Relaxed structures: P63mc GaN(10-10) on I41/amd Mg2NF(101)

4 cells of GaN(10-10) on 3 of Mg2NF(101), with [2-42-3] along [1-3-1]; the film is strained by +4.3% and −2.1% in the plane and −0.2% along its normal. The learned potential PET-MAD placed the film on the substrate, for up to three pairs of terminations. DFT then relaxed up to 6 Å on each side of the interface, with the rest of the substrate held and the rest of the film rigid, and the same atoms of each slab alone.

The interface (30 F, 56 Ga, 60 Mg and 86 N atoms), relaxed in r2SCAN+rVV10:
232
Lattice="6.2342 5.4084 0 -6.2342 5.4084 0 0 0 50.4" pbc="T T F"
F -4.161 5.623 6.65
F -0.005 5.623 6.65
F 4.151 5.623 6.65
Mg -2.083 5.397 6.931
Mg 2.073 5.397 6.931
Mg -0.005 10.806 6.931
N -2.082 3.573 7.707
N 2.074 3.573 7.707
N -0.004 8.981 7.707
Mg -0.004 3.295 7.787
Mg -2.082 8.703 7.787
Mg 2.074 8.703 7.787
Mg -4.159 7.022 8.334
Mg -0.003 7.022 8.334
Mg 4.153 7.022 8.334
N -0.004 1.265 8.554
N -2.082 6.674 8.554
N 2.075 6.674 8.554
Mg -2.08 4.71 9.481
Mg 2.076 4.71 9.481
Mg -0.002 10.118 9.481
F -4.158 4.349 9.626
F -0.002 4.349 9.626
F 4.154 4.349 9.626
F -2.079 2.095 10.521
F 2.077 2.095 10.521
F -0.001 7.503 10.521
Mg -0.001 1.783 10.643
Mg -2.08 7.192 10.643
Mg 2.077 7.192 10.643
N -2.079 5.231 11.501
N 2.077 5.231 11.501
N -0.001 10.64 11.501
Mg -4.157 4.892 11.643
Mg -0.001 4.892 11.643
Mg 4.155 4.892 11.643
Mg -2.078 3.263 12.306
Mg 2.078 3.263 12.306
Mg 0 8.671 12.306
N 0 2.923 12.448
N -2.078 8.331 12.448
N 2.078 8.331 12.448
Mg 0 0.958 13.265
Mg -2.078 6.366 13.265
Mg 2.078 6.366 13.265
F -4.156 6.026 13.407
F 0 6.026 13.407
F 4.156 6.026 13.407
F -2.078 3.721 14.366
F 2.078 3.721 14.366
F 0 9.13 14.366
Mg 0 3.381 14.508
Mg -2.078 8.789 14.508
Mg 2.078 8.789 14.508
N 0 1.416 15.326
N -2.078 6.824 15.326
N 2.078 6.824 15.326
Mg -4.156 6.484 15.467
Mg 0 6.484 15.467
Mg 4.156 6.484 15.467
Mg -2.078 4.86 16.143
Mg 2.078 4.86 16.143
Mg 0 10.268 16.143
N -4.156 4.52 16.285
N 0 4.52 16.285
N 4.156 4.52 16.285
Mg 0 2.555 17.102
Mg -2.078 7.963 17.102
Mg 2.078 7.963 17.102
F -2.078 2.215 17.244
F 2.078 2.215 17.244
F 0 7.623 17.244
F -2.078 5.318 18.203
F 2.078 5.318 18.203
F 0 10.726 18.203
Mg -4.156 4.978 18.345
Mg 0 4.978 18.345
Mg 4.156 4.978 18.345
N 0 3.013 19.163
N -2.078 8.421 19.163
N 2.078 8.421 19.163
Mg -2.078 2.673 19.304
Mg 2.078 2.673 19.304
Mg 0 8.081 19.304
Mg 0.001 1.059 19.968
Mg -2.078 6.469 19.96
Mg 2.079 6.469 19.959
N -4.156 6.105 20.127
N 0.001 6.091 20.12
N 4.157 6.105 20.126
Mg -4.177 4.13 20.999
Mg 0.001 4.077 21.003
Mg 4.179 4.129 20.999
F -2.098 3.59 21.224
F 2.1 3.589 21.224
F 0.002 9.061 21.166
F 0.001 1.846 21.978
F -2.052 7.186 21.973
F 2.056 7.186 21.973
Mg 0.002 6.622 22.121
Mg -4.158 6.67 22.15
Mg 4.162 6.669 22.147
N -4.169 4.739 23.014
N 0.003 4.664 22.99
N 4.173 4.737 23.012
Mg -2.103 4.395 23.295
Mg 2.108 4.392 23.295
Mg 0.002 9.899 23.361
Mg -2.014 8.101 23.817
Mg 2.02 8.103 23.817
Mg 0.001 2.755 23.957
N 0.004 7.952 24.236
F -0.002 0.836 24.286
N -2.202 2.555 24.349
F -1.984 6.075 24.34
F 1.993 6.073 24.342
N 2.208 2.553 24.352
Mg 0.004 5.866 24.702
Mg -4.078 5.874 24.806
Mg 4.08 5.877 24.799
Ga 0.012 8.379 26.249
Ga -2.946 2.982 26.306
Ga 2.971 2.98 26.309
N -3.185 4.888 26.444
N 3.213 4.887 26.443
N 0.014 4.861 26.468
N 0.018 10.265 26.48
Ga 0.015 3.031 26.851
N -1.595 7.593 27.158
N 1.622 7.594 27.157
Ga -1.62 5.61 27.275
Ga 1.648 5.611 27.274
N -1.548 2.142 27.379
N 1.576 2.141 27.383
Ga -4.713 5.496 27.427
Ga 4.745 5.497 27.421
N -1.551 4.878 29.132
N 1.581 4.878 29.131
Ga -1.542 8.26 29.064
Ga 1.571 8.26 29.064
Ga -1.579 2.883 29.207
Ga 1.608 2.884 29.208
N -4.662 4.839 29.224
N 4.692 4.84 29.22
Ga 0.015 5.571 30.049
N 0.015 7.565 30.021
Ga 0.014 0.15 30.099
N 0.015 2.163 30.08
Ga -3.093 5.563 30.079
Ga 3.124 5.563 30.078
N -3.073 7.561 30.069
N 3.103 7.561 30.069
Ga -3.102 2.861 31.894
Ga 0.015 2.861 31.894
Ga 3.132 2.861 31.894
N -3.102 4.858 31.887
N 0.015 4.858 31.887
N 3.132 4.858 31.887
Ga 0.015 8.27 31.894
N 0.015 10.267 31.887
N -1.544 2.154 32.823
N 1.573 2.154 32.823
Ga -4.661 5.565 32.816
Ga -1.544 5.565 32.816
Ga 1.574 5.565 32.816
Ga 4.691 5.565 32.816
N -1.544 7.562 32.823
N 1.573 7.562 32.823
Ga -1.544 2.861 34.644
Ga 1.573 2.861 34.644
N -4.661 4.858 34.637
N -1.544 4.858 34.637
N 1.574 4.858 34.637
N 4.691 4.858 34.637
Ga -1.544 8.27 34.644
Ga 1.573 8.27 34.644
Ga 0.015 0.157 35.566
N 0.015 2.154 35.573
Ga -3.102 5.565 35.566
Ga 0.015 5.565 35.566
Ga 3.132 5.565 35.566
N -3.103 7.562 35.573
N 0.015 7.562 35.573
N 3.132 7.562 35.573
Ga -3.102 2.861 37.394
Ga 0.015 2.861 37.394
Ga 3.132 2.861 37.394
N -3.102 4.858 37.387
N 0.015 4.858 37.387
N 3.132 4.858 37.387
Ga 0.015 8.27 37.394
N 0.015 10.267 37.387
N -1.544 2.154 38.323
N 1.573 2.154 38.323
Ga -4.661 5.565 38.316
Ga -1.544 5.565 38.316
Ga 1.574 5.565 38.316
Ga 4.691 5.565 38.316
N -1.544 7.562 38.323
N 1.573 7.562 38.323
N -4.662 4.853 40.142
N -1.545 4.853 40.142
N 1.572 4.853 40.142
N 4.69 4.853 40.142
Ga -1.544 2.845 40.155
Ga 1.573 2.845 40.155
Ga -1.544 8.254 40.155
Ga 1.573 8.254 40.155
Ga 0.014 0.181 41.014
Ga -3.103 5.589 41.014
Ga 0.014 5.589 41.014
Ga 3.131 5.589 41.014
N 0.014 2.159 41.068
N -3.103 7.568 41.068
N 0.014 7.568 41.068
N 3.131 7.568 41.068
N -3.103 4.837 42.916
N 0.014 4.837 42.916
N 3.131 4.837 42.916
N 0.014 10.246 42.916
Ga -3.1 2.839 42.982
Ga 0.017 2.839 42.982
Ga 3.134 2.839 42.982
Ga 0.017 8.248 42.982
Ga -4.661 5.748 43.512
Ga -1.544 5.748 43.512
Ga 1.573 5.748 43.512
Ga 4.691 5.748 43.512
N -1.543 2.137 43.769
N 1.575 2.137 43.769
N -1.543 7.546 43.769
N 1.575 7.546 43.769

The strained slab of P63mc GaN(10-10) alone (56 Ga and 56 N atoms), relaxed in r2SCAN+rVV10:
112
Lattice="6.2342 5.4084 0 -6.2342 5.4084 0 0 0 30.72" pbc="T T F"
N -3.1 4.831 6.704
N 0.017 4.831 6.704
N 3.134 4.831 6.704
N 0.017 10.239 6.704
Ga -3.1 3.033 6.947
Ga 0.017 3.033 6.947
Ga 3.134 3.033 6.947
Ga 0.017 8.441 6.947
Ga -4.659 5.535 7.48
Ga -1.542 5.536 7.48
Ga 1.575 5.536 7.48
Ga 4.693 5.535 7.48
N -1.542 2.123 7.55
N 1.575 2.123 7.55
N -1.542 7.532 7.55
N 1.575 7.532 7.55
Ga -1.542 2.879 9.446
Ga 1.575 2.879 9.446
N -4.659 4.859 9.402
N -1.542 4.859 9.402
N 1.575 4.859 9.402
N 4.693 4.859 9.402
Ga -1.542 8.287 9.446
Ga 1.575 8.287 9.446
Ga 0.017 0.137 10.307
N 0.017 2.146 10.324
Ga -3.1 5.545 10.307
Ga 0.017 5.545 10.307
Ga 3.134 5.545 10.307
N -3.101 7.554 10.324
N 0.017 7.554 10.324
N 3.134 7.554 10.324
Ga -3.101 2.86 12.148
Ga 0.016 2.86 12.148
Ga 3.133 2.86 12.148
N -3.101 4.857 12.142
N 0.016 4.857 12.142
N 3.134 4.857 12.142
Ga 0.016 8.268 12.148
N 0.016 10.265 12.142
N -1.542 2.153 13.078
N 1.575 2.153 13.078
Ga -4.659 5.564 13.071
Ga -1.542 5.564 13.071
Ga 1.575 5.564 13.071
Ga 4.692 5.564 13.071
N -1.542 7.561 13.078
N 1.575 7.561 13.078
Ga -1.542 2.86 14.898
Ga 1.575 2.86 14.898
N -4.659 4.857 14.892
N -1.542 4.857 14.892
N 1.575 4.857 14.892
N 4.692 4.857 14.892
Ga -1.542 8.268 14.898
Ga 1.575 8.268 14.898
Ga 0.016 0.156 15.821
N 0.016 2.153 15.828
Ga -3.101 5.564 15.821
Ga 0.017 5.564 15.821
Ga 3.134 5.564 15.821
N -3.101 7.561 15.828
N 0.016 7.561 15.828
N 3.133 7.561 15.828
Ga -3.101 2.86 17.648
Ga 0.016 2.86 17.648
Ga 3.133 2.86 17.648
N -3.101 4.857 17.642
N 0.016 4.857 17.642
N 3.134 4.857 17.642
Ga 0.016 8.268 17.648
N 0.016 10.265 17.642
N -1.542 2.153 18.578
N 1.575 2.153 18.578
Ga -4.659 5.564 18.571
Ga -1.542 5.564 18.571
Ga 1.575 5.564 18.571
Ga 4.692 5.564 18.571
N -1.542 7.561 18.578
N 1.575 7.561 18.578
Ga -1.542 2.844 20.409
Ga 1.575 2.844 20.409
N -4.66 4.852 20.397
N -1.543 4.852 20.397
N 1.574 4.852 20.397
N 4.691 4.852 20.397
Ga -1.542 8.253 20.409
Ga 1.575 8.253 20.409
Ga 0.016 0.18 21.268
N 0.015 2.158 21.322
Ga -3.101 5.588 21.268
Ga 0.016 5.588 21.268
Ga 3.133 5.588 21.268
N -3.102 7.567 21.322
N 0.015 7.567 21.322
N 3.132 7.567 21.322
Ga -3.099 2.838 23.236
Ga 0.019 2.838 23.236
Ga 3.136 2.838 23.236
N -3.101 4.836 23.171
N 0.016 4.836 23.171
N 3.133 4.836 23.171
Ga 0.019 8.246 23.236
N 0.016 10.245 23.171
Ga -4.659 5.747 23.767
Ga -1.542 5.747 23.767
Ga 1.575 5.747 23.767
Ga 4.692 5.747 23.767
N -1.541 2.136 24.023
N 1.576 2.136 24.023
N -1.541 7.545 24.023
N 1.576 7.545 24.023
